Relaxed structures from a DFT study of an O vacancy in amorphous In-Ga-Zn oxide (In:Ga:Zn = 1:1:4)

They can include metastable forms and reference structures, such as a clean host or a free molecule. Learned potentials proposed many of the starting structures, and made any amorphous part.

A periodic cell (Ga12In12O83Zn48, charge +2), relaxed in r2SCAN:
155
Lattice="12.551 0 0 0 12.551 0 0 0 12.551" pbc="T T T"
O 7.076 9.371 0.124
O 0.729 4.559 0.222
In 7.111 5.759 0.433
In 0.046 6.605 0.474
O 5.667 11.916 0.638
O 8.807 12.068 0.611
O 6.071 2.085 0.74
O 10.551 6.168 0.653
Zn 1.811 10.087 0.694
O 10.358 2.822 0.843
Zn 2.057 3.209 0.826
Zn 4.12 5.484 0.794
O 0.139 11.223 0.792
Zn 3.816 12.452 0.778
O 2.868 1.541 1.414
O 10.027 9.753 1.418
Zn 9.593 1.191 1.455
Zn 1.171 0.341 1.573
Zn 9.916 7.815 1.648
Zn 9.963 4.568 1.667
O 8.019 4.374 1.832
O 5.491 6.32 1.767
O 8.096 7.218 1.758
O 3.181 4.294 1.938
O 2.631 11.32 1.926
Zn 6.895 8.773 2.022
Zn 11.933 9.866 2.014
Ga 7.05 2.875 2.142
O 12.025 7.855 2.181
Ga 9.114 11.126 2.23
Zn 6.461 12.357 2.402
O 7.898 1.283 2.6
In 4.133 2.422 2.806
O 7.484 10.677 2.963
O 10.131 12.485 2.97
O 4.877 0.461 3.283
O 0.902 0.603 3.504
O 5.859 3.3 3.481
Zn 2.433 5.015 3.504
O 10.291 5.162 3.535
Zn 8.444 6.195 3.453
O 5.713 8.398 3.511
Ga 5.439 6.54 3.605
O 0.025 10.564 3.803
In 2.075 11.156 3.887
In 11.61 6.86 3.97
Zn 11.75 12.435 3.995
O 9.673 7.69 4.112
Zn 8.909 0.827 4.373
O 2.912 3.144 4.385
O 0.941 5.872 4.396
O 6.913 5.917 4.528
O 3.813 6.103 4.491
Zn 4.509 9.285 4.576
O 2.655 9.288 4.694
Zn 1.848 1.637 4.862
Zn 9.852 3.906 4.93
Zn 7.162 10.54 4.926
Ga 4.743 0.117 5.063
Zn 6.544 2.813 5.231
Zn 2.025 7.535 5.235
O 8.523 2.481 5.287
O 11.723 3.244 5.337
O 2.907 12.455 5.343
O 5.265 10.911 5.399
O 12.502 8.121 5.491
Ga 12.165 9.934 5.516
O 10.345 10.154 5.47
Zn 3.881 4.403 5.619
Ga 9.32 8.633 5.624
O 8.177 12.049 5.624
O 10.894 0.462 5.656
O 7.561 8.996 6.027
O 5.665 1.286 6.088
In 0.449 4.659 6.063
Zn 7.122 5.422 6.359
Ga 11.855 1.766 6.458
O 5.583 4.135 6.492
O 8.976 4.591 6.636
Zn 9.828 11.648 6.619
O 1.124 1.494 6.716
O 2.299 4.212 6.847
O 0.408 10.934 6.863
Zn 7.178 0.442 6.972
Zn 1.881 12.189 7.071
O 1.958 7.236 7.226
O 9.913 7.925 7.203
Zn 9.153 2.754 7.284
Zn 4.719 10.718 7.312
O 11.86 5.737 7.435
Zn 12.459 7.626 7.402
O 4.96 8.785 7.382
Zn 9.731 6.066 7.504
Ga 6.742 8.26 7.538
O 7.226 6.554 7.915
O 11.069 2.398 8.004
Zn 2.099 2.689 8.165
Zn 2.401 5.62 8.238
Zn 3.385 8.131 8.166
O 6.077 11.899 8.161
O 8.391 1.275 8.264
Ga 5.104 3.943 8.285
O 3.32 11.741 8.32
O 10.117 11.083 8.459
O 4.002 2.477 8.615
Zn 12.134 10.896 8.653
O 11.893 8.841 8.802
Zn 4.679 0.681 8.859
O 4.226 5.498 8.858
In 9.731 9.033 8.965
O 7.505 9.217 9.008
O 6.644 3.933 9.298
O 1.219 4.633 9.408
O 9.785 5.985 9.444
O 1.073 1.679 9.529
In 11.752 5.16 9.531
Ga 6.695 10.853 9.523
Ga 11.774 1.896 9.639
Zn 7.363 2.215 9.634
Zn 9.349 0.076 9.68
Zn 7.721 5.571 9.721
O 2.568 8.658 9.818
O 11.173 0.316 10.329
O 5.167 10.353 10.342
O 0.73 10.8 10.322
In 3.038 10.785 10.264
O 5.802 1.203 10.471
In 0.511 8.626 10.482
Zn 4.913 5.879 10.591
O 7.989 11.506 10.649
O 11.246 3.386 10.657
O 12.125 6.749 10.925
O 6.567 6.758 11
Zn 7.358 8.425 10.95
O 9.409 8.632 11.032
Ga 1.96 1.431 11.118
O 8.537 1.716 11.111
Zn 1.985 4.799 11.122
O 3.073 0.029 11.405
Zn 9.911 6.628 11.351
O 2.895 3.017 11.505
In 4.982 2.724 11.601
Zn 9.364 3.349 11.615
O 8.559 5.068 11.577
Zn 12.287 12.001 11.63
O 3.214 6.176 11.736
Zn 3.078 8.022 11.714
In 7.141 0.441 12.081
O 5.419 4.634 12.075
Zn 8.86 10.267 12.162
O 3.469 9.785 12.252
Zn 5.372 10.192 12.298
O 0.565 1.36 12.406
Zn 12.037 3.024 12.462
O 1.163 8.353 12.502

A periodic cell (Ga12In12O83Zn48, charge +2), relaxed in HSE06:
155
Lattice="12.551 0 0 0 12.551 0 0 0 12.551" pbc="T T T"
O 7.063 9.364 0.114
O 0.729 4.579 0.231
In 7.114 5.75 0.44
In 0.033 6.612 0.465
O 5.669 11.927 0.623
O 8.794 12.075 0.61
O 6.091 2.076 0.733
O 10.553 6.178 0.654
Zn 1.813 10.093 0.678
O 10.362 2.832 0.848
Zn 2.061 3.206 0.822
Zn 4.13 5.473 0.802
O 0.142 11.22 0.784
Zn 3.815 12.449 0.774
O 2.889 1.543 1.413
O 10.013 9.761 1.422
Zn 9.59 1.199 1.458
Zn 1.18 0.344 1.566
Zn 9.914 7.821 1.642
Zn 9.953 4.579 1.672
O 8.012 4.364 1.825
O 5.503 6.307 1.768
O 8.099 7.215 1.762
O 3.174 4.289 1.939
O 2.626 11.319 1.926
Zn 6.891 8.762 2.015
Zn 11.918 9.872 2.01
Ga 7.047 2.872 2.139
O 12.026 7.853 2.178
Ga 9.101 11.139 2.223
Zn 6.457 12.366 2.388
O 7.898 1.287 2.602
In 4.123 2.422 2.816
O 7.483 10.689 2.964
O 10.124 12.487 2.967
O 4.876 0.468 3.277
O 0.897 0.6 3.494
O 5.852 3.285 3.47
Zn 2.43 5.012 3.51
O 10.293 5.172 3.539
Zn 8.444 6.217 3.469
O 5.688 8.391 3.486
Ga 5.439 6.536 3.601
O 0.019 10.566 3.804
In 2.061 11.152 3.871
In 11.61 6.862 3.959
Zn 11.744 12.437 3.989
O 9.687 7.687 4.138
Zn 8.899 0.827 4.375
O 2.91 3.136 4.386
O 0.924 5.867 4.397
O 6.908 5.929 4.532
O 3.814 6.092 4.483
Zn 4.505 9.301 4.552
O 2.648 9.289 4.655
Zn 1.845 1.626 4.854
Zn 9.863 3.914 4.939
Zn 7.172 10.546 4.931
Ga 4.742 0.108 5.048
Zn 6.541 2.806 5.223
Zn 2.015 7.546 5.234
O 8.528 2.485 5.286
O 2.906 12.436 5.319
O 11.736 3.249 5.358
O 5.266 10.909 5.394
O 12.495 8.114 5.488
Ga 12.168 9.926 5.51
O 10.354 10.142 5.492
Zn 3.877 4.402 5.622
Ga 9.327 8.628 5.644
O 8.189 12.049 5.635
O 10.919 0.459 5.661
O 7.566 8.995 6.024
O 5.672 1.27 6.063
In 0.44 4.677 6.068
Zn 7.12 5.419 6.363
Ga 11.867 1.766 6.465
O 5.58 4.128 6.492
O 8.982 4.597 6.633
Zn 9.845 11.651 6.618
O 1.131 1.473 6.711
O 2.276 4.207 6.843
O 0.423 10.907 6.857
Zn 7.177 0.443 6.973
Zn 1.892 12.164 7.05
O 1.97 7.232 7.222
O 9.891 7.928 7.231
Zn 9.16 2.753 7.279
Zn 4.734 10.718 7.315
O 11.868 5.736 7.448
Zn 12.469 7.62 7.402
O 4.969 8.79 7.406
Zn 9.729 6.063 7.529
Ga 6.75 8.265 7.538
O 7.227 6.561 7.911
O 11.073 2.376 8.005
Zn 2.115 2.657 8.136
Zn 2.403 5.605 8.237
Zn 3.387 8.13 8.169
O 6.078 11.905 8.168
O 8.383 1.285 8.266
Ga 5.105 3.937 8.284
O 3.317 11.727 8.323
O 10.132 11.085 8.467
O 4.01 2.465 8.585
Zn 12.144 10.865 8.639
O 11.892 8.826 8.81
Zn 4.672 0.671 8.876
O 4.225 5.482 8.863
In 9.731 9.052 8.969
O 7.506 9.229 9.004
O 6.644 3.929 9.288
O 1.214 4.68 9.436
O 1.076 1.703 9.537
In 11.76 5.173 9.546
O 9.789 5.938 9.457
Ga 6.694 10.856 9.523
Ga 11.78 1.907 9.645
Zn 7.351 2.209 9.639
Zn 9.354 0.089 9.686
Zn 7.717 5.559 9.731
O 2.559 8.665 9.817
O 5.162 10.366 10.334
O 0.724 10.786 10.319
In 3.036 10.781 10.263
O 11.17 0.344 10.354
O 5.787 1.216 10.486
In 0.511 8.624 10.482
Zn 4.92 5.863 10.598
O 7.983 11.515 10.646
O 11.254 3.397 10.654
O 12.109 6.767 10.929
Zn 7.353 8.416 10.939
O 6.572 6.747 11.005
O 9.399 8.635 11.016
Ga 1.963 1.444 11.119
O 8.523 1.726 11.117
Zn 1.999 4.806 11.139
Zn 9.905 6.626 11.347
O 3.046 0.02 11.398
O 2.912 3.016 11.508
In 4.985 2.72 11.631
Zn 9.368 3.351 11.62
O 8.559 5.072 11.596
Zn 12.296 11.996 11.619
O 3.238 6.182 11.744
Zn 3.063 8.024 11.71
In 7.142 0.447 12.073
O 5.429 4.622 12.083
O 3.466 9.79 12.241
Zn 8.836 10.267 12.163
Zn 5.37 10.207 12.286
O 0.586 1.393 12.418
Zn 12.034 3.043 12.461
O 1.157 8.344 12.495

A periodic cell (Ga12In12O83Zn48), relaxed in r2SCAN:
155
Lattice="12.551 0 0 0 12.551 0 0 0 12.551" pbc="T T T"
O 6.935 9.266 0.087
O 0.645 8.833 0.25
Zn 4.071 0.459 0.337
O 0.71 4.558 0.388
O 8.778 11.914 0.547
In 6.995 5.98 0.64
O 10.469 6.176 0.555
In 0.201 6.682 0.561
O 5.658 11.989 0.608
O 10.359 2.836 0.75
Zn 2.115 3.219 0.811
O 0.312 11.48 0.774
O 5.494 2.337 0.881
Zn 3.944 5.726 0.883
Zn 1.96 10.214 0.917
Zn 9.479 1.214 1.308
O 2.809 1.452 1.399
Zn 1.041 0.563 1.522
O 7.954 4.341 1.47
Zn 9.917 4.566 1.602
O 10.132 9.684 1.573
Zn 9.97 7.752 1.756
Zn 12.09 9.772 1.768
O 5.377 6.436 1.913
Ga 6.948 2.911 1.983
O 3.204 4.297 1.965
O 8.081 7.288 1.962
Zn 6.842 8.824 2.177
Ga 9.154 11.077 2.203
O 7.789 1.313 2.328
O 12.005 7.641 2.302
Zn 6.476 12.35 2.395
In 4.188 2.43 2.727
O 10.048 12.53 2.903
O 7.487 10.665 2.953
O 4.894 0.456 3.229
O 0.527 1.086 3.264
O 5.906 3.365 3.449
O 10.18 5.086 3.51
In 2.327 10.64 3.497
Zn 2.404 4.875 3.562
Zn 8.449 6.22 3.63
O 5.693 8.408 3.724
O 0.106 10.564 3.7
Ga 5.405 6.559 3.755
Zn 11.777 12.371 3.815
In 11.624 6.713 4.087
O 9.717 7.58 4.267
Zn 9.006 0.823 4.39
O 2.969 3.023 4.385
O 0.953 5.74 4.498
Zn 1.793 1.489 4.609
O 6.89 5.899 4.643
O 3.791 6.007 4.597
O 2.72 9.11 4.882
Ga 4.65 0.056 4.984
Zn 9.771 3.831 4.962
Zn 7.14 10.581 4.953
O 2.797 12.268 5.01
O 8.451 2.467 5.147
Zn 4.597 9.075 5.115
Zn 6.524 2.727 5.154
Zn 2.159 7.342 5.344
O 11.641 3.253 5.388
Ga 12.226 9.858 5.367
O 10.388 10.115 5.373
O 5.261 10.913 5.44
O 10.889 0.395 5.523
O 12.523 8.042 5.542
Zn 3.898 4.268 5.642
O 8.186 12.063 5.648
Ga 9.334 8.653 5.669
O 5.613 1.22 5.999
O 7.572 9.029 6.074
In 0.405 4.574 6.167
Ga 11.825 1.684 6.36
O 1.101 1.334 6.508
Zn 7.129 5.322 6.459
Zn 9.876 11.589 6.536
O 5.607 4.017 6.562
O 9.027 4.621 6.698
O 0.404 10.83 6.764
Zn 1.928 11.988 6.789
O 2.27 4.099 6.873
Zn 7.162 0.518 6.975
O 2.124 7.214 7.336
O 9.783 7.928 7.263
O 4.995 8.736 7.3
Zn 4.723 10.715 7.351
O 11.946 5.78 7.539
Zn 9.934 6.067 7.515
Zn 0.198 7.689 7.488
Ga 6.797 8.233 7.579
Zn 9.273 3.001 7.824
Zn 2.129 2.365 7.857
O 11.129 2.269 7.968
O 7.123 6.484 8.029
O 6.103 11.881 8.145
O 3.27 11.701 8.226
Ga 4.902 3.817 8.273
Zn 2.291 5.527 8.277
O 8.331 1.298 8.36
O 10.194 11.027 8.381
O 3.923 2.284 8.522
Zn 3.671 7.894 8.52
Zn 12.214 10.794 8.539
O 4.153 5.481 8.698
O 11.982 8.807 8.849
In 9.816 8.947 9.049
Zn 4.67 0.562 9.066
O 7.473 9.132 9.13
O 1.095 1.698 9.393
Zn 9.427 12.53 9.437
O 9.958 6.407 9.541
Ga 6.709 10.826 9.5
Ga 11.84 1.955 9.629
O 8.829 3.796 9.606
O 1.224 4.743 9.611
Zn 8.06 5.557 9.571
O 6.083 3.93 9.706
In 11.808 5.365 9.711
Zn 7.4 2.358 9.785
O 2.436 8.771 9.845
In 2.936 10.852 10.219
Zn 5.26 5.817 10.259
O 0.665 10.978 10.257
O 4.973 7.702 10.356
O 5.138 10.666 10.391
O 10.986 0.558 10.472
O 5.791 1.261 10.547
O 8.045 11.546 10.534
O 11.407 3.472 10.65
In 0.437 8.823 10.697
Ga 2.047 1.672 10.949
Zn 6.769 8.226 10.915
O 3.16 0.234 11.141
O 12.325 6.861 11.072
O 9.845 8.953 11.115
Zn 9.574 3.117 11.336
Zn 1.978 5.015 11.302
O 7.768 6.563 11.304
In 5.157 3.077 11.507
O 2.998 3.198 11.495
Zn 9.821 7.009 11.472
Zn 3.385 8.048 11.479
Zn 12.318 12.178 11.587
O 8.047 2.112 11.743
In 7.146 0.311 11.97
O 5.308 5.103 12.087
Zn 8.772 10.197 12.073
O 0.645 1.513 12.211
O 3.374 9.893 12.238
Zn 5.282 10.248 12.317
O 2.546 6.542 12.361
Zn 12.078 3.099 12.523

A periodic cell (Ga12In12O83Zn48), relaxed in HSE06:
155
Lattice="12.551 0 0 0 12.551 0 0 0 12.551" pbc="T T T"
O 6.91 9.255 0.079
O 0.629 8.831 0.248
Zn 4.087 0.494 0.312
O 0.705 4.572 0.391
O 10.462 6.186 0.538
O 8.778 11.892 0.54
In 6.987 5.98 0.641
In 0.185 6.685 0.553
O 5.656 11.994 0.596
O 10.365 2.853 0.749
Zn 2.118 3.225 0.803
O 0.315 11.483 0.777
O 5.471 2.351 0.858
Zn 3.944 5.719 0.887
Zn 1.959 10.203 0.915
Zn 9.464 1.225 1.285
O 2.816 1.458 1.392
O 7.942 4.329 1.416
Zn 1.057 0.56 1.526
Zn 9.904 4.578 1.604
O 10.129 9.683 1.607
Zn 9.97 7.752 1.743
Zn 12.079 9.781 1.761
O 5.385 6.426 1.912
Ga 6.934 2.911 1.951
O 3.192 4.296 1.967
O 8.083 7.283 1.965
Zn 6.844 8.82 2.185
Ga 9.148 11.088 2.198
O 7.761 1.308 2.254
O 12.002 7.619 2.295
Zn 6.465 12.351 2.387
In 4.184 2.436 2.718
O 10.036 12.54 2.901
O 7.488 10.672 2.957
O 4.889 0.467 3.224
O 0.531 1.086 3.265
O 5.904 3.358 3.418
O 10.18 5.099 3.507
In 2.318 10.63 3.503
Zn 2.404 4.87 3.573
Zn 8.45 6.241 3.646
O 5.681 8.395 3.716
O 0.101 10.563 3.714
Ga 5.404 6.551 3.752
Zn 11.777 12.375 3.801
In 11.628 6.72 4.08
O 9.731 7.562 4.317
Zn 9.046 0.813 4.428
O 2.978 3.017 4.378
O 0.938 5.738 4.501
Zn 1.8 1.481 4.609
O 6.886 5.898 4.644
O 3.792 5.999 4.594
O 2.732 9.106 4.87
Ga 4.654 0.056 4.972
Zn 9.783 3.841 4.969
Zn 7.156 10.591 4.964
O 2.807 12.26 5.01
O 8.458 2.48 5.08
Zn 6.534 2.718 5.119
Zn 4.608 9.085 5.11
O 11.652 3.261 5.409
Zn 2.159 7.349 5.352
Ga 12.229 9.855 5.375
O 10.395 10.101 5.409
O 5.27 10.921 5.439
O 10.905 0.396 5.528
O 12.521 8.041 5.545
Zn 3.903 4.262 5.643
Ga 9.342 8.646 5.7
O 8.202 12.063 5.674
O 5.633 1.214 5.97
O 7.577 9.024 6.072
In 0.401 4.59 6.169
Ga 11.837 1.687 6.363
O 1.105 1.328 6.508
Zn 7.128 5.318 6.462
Zn 9.895 11.588 6.548
O 5.612 4.004 6.56
O 9.032 4.616 6.711
O 0.409 10.818 6.773
Zn 1.931 11.98 6.785
O 2.254 4.096 6.861
Zn 7.156 0.517 6.985
O 2.129 7.215 7.343
O 9.753 7.931 7.306
O 5.004 8.748 7.302
Zn 4.729 10.729 7.351
O 11.952 5.78 7.544
Zn 9.941 6.066 7.534
Zn 0.201 7.689 7.493
Ga 6.802 8.238 7.581
Zn 2.136 2.365 7.855
Zn 9.286 3.006 7.859
O 11.133 2.252 7.969
O 7.124 6.489 8.027
O 3.26 11.682 8.233
O 6.092 11.894 8.16
Ga 4.917 3.796 8.271
Zn 2.309 5.516 8.265
O 8.329 1.301 8.368
O 10.199 11.034 8.399
O 3.933 2.27 8.506
Zn 3.67 7.919 8.516
Zn 12.221 10.784 8.548
O 4.159 5.446 8.693
O 11.978 8.802 8.866
Zn 4.656 0.556 9.11
In 9.818 8.978 9.056
O 7.462 9.145 9.126
O 1.098 1.714 9.396
Ga 6.698 10.832 9.502
Zn 9.425 12.538 9.46
Ga 11.846 1.958 9.629
O 8.819 3.79 9.627
O 1.23 4.77 9.611
Zn 8.056 5.551 9.574
O 9.97 6.362 9.558
O 6.081 3.913 9.71
In 11.824 5.37 9.719
Zn 7.404 2.345 9.809
O 2.43 8.782 9.846
In 2.929 10.852 10.22
Zn 5.24 5.813 10.254
O 4.957 7.697 10.339
O 0.672 10.966 10.267
O 5.125 10.668 10.383
O 11.005 0.559 10.469
O 8.027 11.549 10.536
O 5.788 1.27 10.582
O 11.418 3.477 10.637
In 0.45 8.817 10.699
Ga 2.045 1.679 10.95
Zn 6.751 8.221 10.901
O 3.163 0.244 11.117
O 12.354 6.861 11.067
O 9.808 8.944 11.105
Zn 9.584 3.134 11.345
Zn 1.964 5.031 11.309
O 7.741 6.558 11.304
In 5.139 3.092 11.497
O 2.993 3.203 11.489
Zn 9.789 7.002 11.458
Zn 3.381 8.051 11.474
Zn 12.329 12.177 11.589
O 8.107 2.048 11.728
In 7.147 0.305 11.982
O 5.303 5.106 12.08
Zn 8.733 10.188 12.064
O 0.656 1.528 12.215
O 3.365 9.898 12.227
Zn 5.27 10.262 12.31
O 2.554 6.55 12.367
Zn 12.079 3.11 12.512

A periodic cell (Ga12In12O83Zn48), relaxed in r2SCAN:
155
Lattice="12.551 0 0 0 12.551 0 0 0 12.551" pbc="T T T"
O 6.955 9.268 0.051
O 0.692 4.51 0.349
O 0.483 8.794 0.41
O 8.703 11.888 0.525
In 6.957 5.958 0.639
Zn 3.76 0.022 0.729
O 10.332 2.897 0.708
O 10.453 6.352 0.749
In 0.185 6.617 0.737
Zn 1.87 10.123 0.726
O 0.168 11.519 0.715
O 5.598 11.939 0.664
Zn 2.094 3.255 0.845
O 5.57 2.382 0.925
Zn 3.925 5.759 0.869
Zn 9.293 1.262 1.045
O 7.974 4.343 1.446
Zn 1.122 0.46 1.535
O 2.765 1.565 1.475
Zn 9.927 4.589 1.626
O 10.084 9.687 1.631
Zn 11.961 10.022 1.667
O 5.349 6.414 1.93
Zn 9.759 7.835 1.865
O 2.748 11.305 1.91
Ga 6.977 2.942 2.04
O 3.22 4.337 1.966
O 7.945 7.265 2.006
Zn 6.823 8.883 2.085
Ga 9.108 11.134 2.19
O 7.808 1.322 2.388
Zn 6.445 12.382 2.398
In 4.22 2.493 2.718
O 10.054 0.001 2.868
O 7.463 10.69 2.947
O 4.908 0.529 3.297
O 0.863 0.56 3.495
O 5.937 3.414 3.496
O 10.182 5.067 3.52
Zn 2.471 4.957 3.555
In 11.856 6.774 3.633
O 5.735 8.459 3.647
O 0.019 10.482 3.614
Zn 8.51 6.189 3.651
Ga 5.455 6.602 3.761
In 2.044 11.165 3.812
Zn 11.684 12.351 3.857
O 9.851 7.643 4.046
Zn 8.907 0.847 4.281
O 3.006 3.095 4.401
O 1.032 5.761 4.505
O 3.832 6.107 4.614
O 2.589 9.276 4.629
Zn 4.428 9.341 4.58
O 6.94 5.98 4.677
Zn 1.879 1.609 4.782
Zn 9.804 3.813 4.964
Zn 7.163 10.516 4.952
Ga 4.764 0.128 5.061
O 8.473 2.462 5.174
Zn 6.553 2.782 5.201
O 11.696 3.217 5.326
Zn 2.156 7.469 5.293
Ga 12.218 9.811 5.337
O 2.925 12.425 5.283
O 0.006 8.013 5.429
O 10.399 10.11 5.352
O 5.27 10.912 5.387
O 10.895 0.395 5.557
Ga 9.402 8.588 5.557
O 8.19 12.048 5.593
Zn 3.885 4.372 5.68
O 7.641 8.959 6.029
O 5.711 1.264 6.088
In 0.384 4.62 6.113
Ga 11.815 1.698 6.381
Zn 7.15 5.325 6.473
Zn 9.863 11.574 6.514
O 1.084 1.365 6.61
O 5.607 4.056 6.569
O 9.042 4.597 6.713
O 0.448 10.813 6.71
O 2.24 4.122 6.878
Zn 7.261 0.499 6.986
Zn 1.906 12.072 6.975
O 9.895 7.901 7.162
O 2.137 7.279 7.271
Zn 4.724 10.653 7.295
Zn 0.17 7.666 7.403
O 5.041 8.744 7.422
O 11.959 5.766 7.548
Zn 9.957 6.049 7.495
Ga 6.815 8.215 7.548
Zn 9.27 3.007 7.863
O 11.149 2.342 7.972
Zn 2.096 2.465 7.961
O 7.181 6.48 8.038
O 6.13 11.83 8.088
Zn 2.291 5.593 8.227
Ga 4.904 3.794 8.278
O 3.311 11.664 8.28
O 8.355 1.301 8.396
O 10.209 10.996 8.356
O 3.931 2.253 8.473
Zn 3.671 7.905 8.504
Zn 12.226 10.716 8.504
O 4.144 5.459 8.682
O 12.001 8.739 8.835
Zn 4.736 0.549 8.949
In 9.829 8.89 8.998
O 7.529 9.098 9.108
Zn 9.433 12.496 9.441
O 1.124 1.686 9.472
O 9.972 6.452 9.533
Ga 6.712 10.769 9.454
Ga 11.861 1.98 9.623
O 1.242 4.831 9.594
Zn 8.098 5.599 9.607
O 8.787 3.799 9.661
O 6.048 3.893 9.74
In 11.823 5.399 9.725
Zn 7.391 2.342 9.825
O 2.396 8.707 9.844
Zn 5.268 5.771 10.238
In 2.959 10.795 10.244
O 0.637 10.896 10.264
O 10.99 0.572 10.421
O 5.023 7.658 10.351
O 5.173 10.685 10.41
O 5.772 1.267 10.508
O 8.021 11.533 10.501
O 11.412 3.495 10.629
In 0.392 8.762 10.734
Zn 6.806 8.188 10.904
Ga 2.059 1.568 11.059
O 9.903 9 11.085
O 12.211 6.848 11.215
Zn 9.557 3.145 11.341
Zn 1.967 4.967 11.308
O 3.053 0.072 11.36
O 7.843 6.567 11.353
Zn 3.408 7.931 11.415
O 2.973 3.15 11.497
Zn 9.922 7.071 11.527
Zn 12.28 12.184 11.526
In 5.097 3.03 11.562
O 8.175 1.902 11.789
In 6.986 0.232 11.921
Zn 8.76 10.222 11.992
O 5.284 5.09 12.083
O 3.39 9.731 12.181
O 0.611 1.462 12.261
Zn 5.261 10.202 12.322
O 2.503 6.518 12.352
Zn 12.069 3.049 12.495

A periodic cell (Ga12In12O83Zn48), relaxed in HSE06:
155
Lattice="12.551 0 0 0 12.551 0 0 0 12.551" pbc="T T T"
O 6.932 9.261 0.043
O 0.687 4.524 0.361
O 0.481 8.796 0.404
O 8.697 11.882 0.523
In 6.957 5.949 0.641
O 5.601 11.951 0.646
Zn 3.757 0.024 0.725
O 10.333 2.907 0.704
O 10.445 6.358 0.735
In 0.163 6.629 0.738
Zn 1.868 10.131 0.713
O 0.169 11.521 0.716
Zn 2.096 3.26 0.841
O 5.563 2.393 0.919
Zn 3.932 5.746 0.877
Zn 9.287 1.268 1.037
O 7.967 4.334 1.425
Zn 1.126 0.462 1.536
O 2.77 1.569 1.473
Zn 9.917 4.595 1.631
O 10.08 9.689 1.647
Zn 11.955 10.024 1.656
O 5.363 6.396 1.93
Zn 9.758 7.836 1.869
O 2.742 11.306 1.911
Ga 6.969 2.941 2.031
O 3.211 4.332 1.972
O 7.947 7.261 2.002
Zn 6.821 8.875 2.087
Ga 9.102 11.138 2.185
O 7.802 1.325 2.368
Zn 6.442 12.386 2.383
In 4.217 2.496 2.712
O 7.463 10.694 2.946
O 10.046 12.547 2.873
O 4.909 0.536 3.289
O 0.861 0.559 3.491
O 5.93 3.405 3.483
O 10.176 5.071 3.521
Zn 2.472 4.951 3.568
In 11.855 6.767 3.629
O 5.708 8.446 3.627
O 0.022 10.485 3.624
Zn 8.506 6.203 3.659
Ga 5.452 6.593 3.757
In 2.036 11.161 3.799
Zn 11.682 12.353 3.857
O 9.863 7.637 4.065
Zn 8.91 0.845 4.287
O 3.011 3.088 4.399
O 1.014 5.755 4.503
O 3.832 6.096 4.61
O 2.592 9.281 4.61
Zn 4.434 9.354 4.576
O 6.934 5.982 4.68
Zn 1.882 1.599 4.777
Ga 4.762 0.126 5.044
Zn 9.816 3.818 4.975
Zn 7.174 10.526 4.957
O 8.476 2.473 5.144
Zn 6.555 2.776 5.185
O 11.71 3.225 5.349
Zn 2.15 7.481 5.297
Ga 12.228 9.806 5.338
O 2.926 12.408 5.264
O 0.009 8.01 5.432
O 10.413 10.095 5.374
O 5.275 10.917 5.384
O 10.917 0.398 5.564
Ga 9.412 8.582 5.571
O 8.203 12.049 5.606
Zn 3.893 4.364 5.681
O 7.647 8.956 6.019
O 5.718 1.254 6.062
In 0.386 4.633 6.117
Ga 11.829 1.7 6.387
Zn 7.151 5.326 6.478
Zn 9.882 11.574 6.511
O 1.093 1.356 6.609
O 5.612 4.047 6.575
O 9.05 4.598 6.724
O 0.455 10.796 6.718
O 2.228 4.119 6.873
Zn 7.254 0.499 6.987
Zn 1.913 12.056 6.959
O 9.866 7.902 7.188
O 2.147 7.278 7.276
Zn 4.732 10.66 7.297
Zn 0.184 7.664 7.411
O 5.054 8.754 7.426
Zn 9.972 6.049 7.511
Ga 6.825 8.221 7.545
O 11.971 5.764 7.555
Zn 9.282 3.01 7.885
O 11.154 2.326 7.976
Zn 2.106 2.454 7.955
O 7.186 6.489 8.037
O 6.127 11.838 8.095
Zn 2.302 5.582 8.222
Ga 4.912 3.783 8.281
O 3.304 11.653 8.282
O 8.351 1.303 8.398
O 10.21 10.998 8.364
O 3.941 2.244 8.46
Zn 3.686 7.912 8.508
Zn 12.226 10.701 8.509
O 4.147 5.438 8.682
O 11.996 8.73 8.848
Zn 4.727 0.541 8.973
In 9.83 8.911 8.999
O 7.525 9.111 9.101
O 1.127 1.707 9.481
O 9.985 6.422 9.549
Ga 6.707 10.774 9.453
Zn 9.435 12.501 9.45
Ga 11.867 1.985 9.627
O 1.245 4.87 9.608
Zn 8.103 5.596 9.607
O 8.778 3.793 9.671
O 6.04 3.879 9.749
In 11.834 5.408 9.738
Zn 7.389 2.337 9.831
O 2.396 8.716 9.846
Zn 5.247 5.761 10.247
In 2.953 10.796 10.24
O 5.01 7.65 10.344
O 0.639 10.88 10.27
O 11.003 0.575 10.419
O 5.162 10.685 10.391
O 5.767 1.271 10.528
O 8.006 11.539 10.502
O 11.415 3.503 10.62
In 0.41 8.753 10.73
Zn 6.795 8.179 10.891
Ga 2.058 1.577 11.065
O 9.861 8.993 11.07
O 12.229 6.856 11.217
O 3.038 0.072 11.349
Zn 9.557 3.151 11.345
Zn 1.958 4.984 11.326
O 7.819 6.558 11.354
Zn 3.406 7.942 11.418
O 2.975 3.152 11.499
Zn 9.901 7.072 11.518
Zn 12.294 12.182 11.522
In 5.091 3.032 11.565
O 8.191 1.881 11.781
In 6.99 0.238 11.918
Zn 8.725 10.218 11.987
O 5.287 5.082 12.085
O 3.385 9.746 12.169
O 0.617 1.479 12.268
Zn 5.257 10.22 12.303
O 2.52 6.527 12.364
Zn 12.067 3.065 12.487
